Relaxed crystal structures

Ho6P5 (C2/m), relaxed in r2SCAN:
{"group": "C2/m", "cell": {"a": 6.846, "b": 11.847, "c": 6.858, "beta": 109.47}, "sites": [["Ho", "4i", 0.2447, 0, 0.7554], ["Ho", "8j", 0.2457, 0.1701, 0.2476], ["P", "2a", 0, 0, 0], ["P", "4g", 0, 0.3336, 0], ["P", "4h", 0, 0.1665, 0.5]]}

HoAuIn (P-62m), relaxed in r2SCAN:
{"group": "P-62m", "cell": {"a": 7.725, "c": 3.901}, "sites": [["Ho", "3f", 0.403, 0, 0], ["Au", "1a", 0, 0, 0], ["Au", "2d", "1/3", "2/3", 0.5], ["In", "3g", 0.7369, 0, 0.5]]}

Ho3PdGe3 (C2/m), relaxed in r2SCAN:
{"group": "C2/m", "cell": {"a": 10.596, "b": 4.258, "c": 13.811, "beta": 109.78}, "sites": [["Ho", "4i", 0.0305, 0, 0.3794], ["Ho", "4i", 0.0998, 0, 0.9225], ["Ho", "4i", 0.2412, 0, 0.2273], ["Pd", "4i", 0.2571, 0, 0.6008], ["Ge", "4i", 0.3741, 0, 0.4518], ["Ge", "4i", 0.3745, 0, 0.9235], ["Ge", "4i", 0.4691, 0, 0.7682]]}

Ho4Mg3Ni2 (P2/m), relaxed in r2SCAN:
{"group": "P2/m", "cell": {"a": 7.445, "b": 3.564, "c": 8.336, "beta": 108.13}, "sites": [["Ho", "2m", 0.0901, 0, 0.7215], ["Ho", "2m", 0.3937, 0, 0.1704], ["Mg", "1b", 0, 0.5, 0], ["Mg", "2n", 0.2965, 0.5, 0.5007], ["Ni", "2n", 0.3433, 0.5, 0.8907]]}

HoAuIn (P-62m), relaxed in PBEsol:
{"group": "P-62m", "cell": {"a": 7.675, "c": 3.849}, "sites": [["Ho", "3f", 0.4022, 0, 0], ["Au", "1a", 0, 0, 0], ["Au", "2d", "1/3", "2/3", 0.5], ["In", "3g", 0.736, 0, 0.5]]}

HoPtIn (P-62m), relaxed in PBEsol:
{"group": "P-62m", "cell": {"a": 7.562, "c": 3.782}, "sites": [["Ho", "3f", 0.405, 0, 0], ["Pt", "1a", 0, 0, 0], ["Pt", "2d", "1/3", "2/3", 0.5], ["In", "3g", 0.7378, 0, 0.5]]}
